Relaxed structures: Fm-3m KF(100) on Pnma MoO3(100)

1 cell of KF(100) on 1 of MoO3(100), with [01-1] along [010]; the film is strained by +4.6% and −1.2% in the plane and −0.4% along its normal. The learned potential PET-MAD placed the film on the substrate, for up to three pairs of terminations. DFT then relaxed up to 6 Å on each side of the interface, with the rest of the substrate held and the rest of the film rigid, and the same atoms of each slab alone.

The interface (7 F, 7 K, 6 Mo and 18 O atoms), relaxed in r2SCAN+rVV10:
38
Lattice="3.6869 0 0 0 3.9015 0 0 0 53.76" pbc="T T F"
O 0.919 0.112 7.436
Mo 0.919 0.282 9.092
O 0.918 2.015 9.308
O 2.762 3.886 9.633
O 0.917 0.001 11.47
O 2.76 1.88 11.77
Mo 2.764 3.609 11.997
O 2.765 3.767 13.662
O 0.922 1.817 14.257
Mo 0.922 1.651 15.923
O 0.922 3.819 16.146
O 2.765 1.95 16.454
O 0.922 1.951 18.274
O 2.765 0.082 18.582
Mo 2.765 2.25 18.805
O 2.765 2.085 20.471
O 0.922 0.134 21.065
Mo 0.921 0.301 22.727
O 0.925 2.032 22.947
O 2.768 0.004 23.261
O 0.932 3.888 25.096
O 2.775 1.862 25.409
Mo 2.778 3.596 25.627
O 2.779 3.771 27.286
K 2.907 0.05 30.109
F 1.06 2.004 30.122
F 2.901 0.051 32.732
K 1.053 2.003 32.733
K 2.904 0.047 35.369
F 1.061 1.998 35.369
F 2.904 0.047 37.996
K 1.061 1.998 37.996
K 2.904 0.047 40.624
F 1.061 1.998 40.624
F 2.905 0.05 43.267
K 1.071 2.006 43.254
K 2.905 0.047 45.883
F 1.061 1.996 45.861

The strained slab of Fm-3m KF(100) alone (7 F and 7 K atoms), relaxed in r2SCAN+rVV10:
14
Lattice="3.6869 0 0 0 3.9015 0 0 0 28.8" pbc="T T F"
K 2.92 0.015 6.513
F 1.076 1.966 6.532
F 2.919 0.016 9.136
K 1.076 1.966 9.146
K 2.92 0.016 11.773
F 1.076 1.966 11.773
F 2.92 0.016 14.4
K 1.076 1.966 14.4
K 2.92 0.016 17.027
F 1.076 1.966 17.027
F 2.92 0.018 19.671
K 1.086 1.974 19.657
K 2.92 0.015 22.287
F 1.076 1.964 22.265
